Relaxed crystal structures

LuAg3Te3 (R-3), relaxed in r2SCAN+rVV10:
{"group": "R-3", "cell": {"a": 7.676, "c": 22.014}, "sites": [["Ag", "18f", 0.0079, 0.3596, 0.3677], ["Lu", "6c", 0, 0, 0.1679], ["Te", "18f", 0.0009, 0.3242, 0.572]]}

YAg3Se3 (R-3), relaxed in r2SCAN+rVV10:
{"group": "R-3", "cell": {"a": 7.366, "c": 20.796}, "sites": [["Ag", "18f", 0.0059, 0.3494, 0.3712], ["Y", "6c", 0, 0, 0.167], ["Se", "18f", 0, 0.3317, 0.5721]]}

YAg3Te3 (P-31m), relaxed in r2SCAN+rVV10:
{"group": "P-31m", "cell": {"a": 7.765, "c": 7.316}, "sites": [["Ag", "6k", 0.6495, 0, 0.3866], ["Y", "2c", "1/3", "2/3", 0], ["Te", "6k", 0.321, 0, 0.2219]]}

Ag3SiTe3 (R-3), relaxed in r2SCAN+rVV10:
{"group": "R-3", "cell": {"a": 7.58, "c": 23.444}, "sites": [["Ag", "18f", -0.0077, 0.3081, 0.3607], ["Si", "6c", 0, 0, 0.45], ["Te", "18f", 0.0072, 0.3343, 0.5734]]}

LuAg3Te3 (P-31m), relaxed in r2SCAN+rVV10:
{"group": "P-31m", "cell": {"a": 7.695, "c": 7.325}, "sites": [["Ag", "6k", 0.6542, 0, 0.3926], ["Lu", "2c", "1/3", "2/3", 0], ["Te", "6k", 0.3255, 0, 0.2171]]}

Ag3AlTe3 (C2221), relaxed in r2SCAN+rVV10:
{"group": "C222_1", "cell": {"a": 6.376, "b": 19.354, "c": 6.302}, "sites": [["Al", "4b", 0, 0.0721, 0.25], ["Ag", "4b", 0, 0.4124, 0.25], ["Ag", "4b", 0, 0.2637, 0.25], ["Ag", "4b", 0, 0.7574, 0.25], ["Te", "4a", 0.2473, 0, 0], ["Te", "8c", 0.2342, 0.1584, 0.4662]]}

Ag3AlTe3 (P21), relaxed in r2SCAN+rVV10:
{"group": "P2_1", "cell": {"a": 6.393, "b": 6.379, "c": 10.049, "beta": 108.54}, "sites": [["Ag", "2a", 0.0715, 0, 0.171], ["Ag", "2a", 0.2661, 0.0065, 0.4701], ["Ag", "2a", 0.2792, 0.45, 0.5264], ["Al", "2a", 0.4211, 0.9825, 0.852], ["Te", "2a", 0.1183, 0.7584, 0.6695], ["Te", "2a", 0.2575, 0.2345, 0.0004], ["Te", "2a", 0.3847, 0.6821, 0.3054]]}

YAg3Te3 (R3m), relaxed in r2SCAN+rVV10:
{"group": "R3m", "cell": {"a": 4.534, "c": 33.712}, "sites": [["Y", "3a", 0, 0, 0], ["Te", "3a", 0, 0, 0.7199], ["Ag", "3a", 0, 0, 0.4277], ["Ag", "3a", 0, 0, 0.8061], ["Te", "3a", 0, 0, 0.5093], ["Ag", "3a", 0, 0, 0.2052], ["Te", "3a", 0, 0, 0.2873]]}

YAg3Se3 (P1), relaxed in r2SCAN+rVV10:
{"group": "P1", "cell": {"a": 7.382, "b": 7.224, "c": 8.131, "alpha": 90.7, "beta": 63.64, "gamma": 120.85}, "sites": [["Y", "1a", 0.3333, 0.6667, 0], ["Y", "1a", 0.6663, 0.3347, 0.0061], ["Se", "1a", 0.8593, 0.2549, 0.2144], ["Se", "1a", 0.5279, 0.6024, 0.221], ["Se", "1a", 0.2315, 0.9108, 0.2652], ["Se", "1a", 0.1435, 0.748, 0.7931], ["Se", "1a", 0.4593, 0.3843, 0.791], ["Se", "1a", 0.8162, 0.0788, 0.78], ["Ag", "1a", 0.2811, 0.5045, 0.5997], ["Ag", "1a", 0.8983, 0.7704, 0.6375], ["Ag", "1a", 0.608, 0.0972, 0.5889], ["Ag", "1a", 0.7364, 0.5211, 0.3963], ["Ag", "1a", 0.0938, 0.1996, 0.3871], ["Ag", "1a", 0.0144, -0.0401, 0.0967]]}

YAg3Se3 (P-1), relaxed in r2SCAN+rVV10:
{"group": "P-1", "cell": {"a": 7.38, "b": 7.231, "c": 8.169, "alpha": 88.43, "beta": 64.62, "gamma": 118.59}, "sites": [["Y", "2i", 0.3131, 0.6718, 0.0004], ["Se", "2i", 0.868, 0.2633, 0.2211], ["Se", "2i", 0.5392, 0.5991, 0.1926], ["Se", "2i", 0.2408, 0.9258, 0.2487], ["Ag", "2i", 0.6482, 0.4117, 0.4537], ["Ag", "2i", 0.1133, 0.2354, 0.4011], ["Ag", "2i", 0.8846, 0.8977, 0.2363]]}

Ag3BO3 (R32), relaxed in r2SCAN+rVV10:
{"group": "R32", "cell": {"a": 10.07, "c": 3.113}, "sites": [["B", "3a", 0, 0, 0], ["O", "9d", 0.1362, 0, 0], ["Ag", "9d", 0.5136, 0, 0]]}

YAg3Se3 (R-3), relaxed in HSEsol:
{"group": "R-3", "cell": {"a": 7.377, "c": 20.446}, "sites": [["Ag", "18f", 0.0006, 0.3371, 0.3736], ["Y", "6c", 0, 0, 0.1662], ["Se", "18f", -0.0015, 0.3377, 0.5732]]}
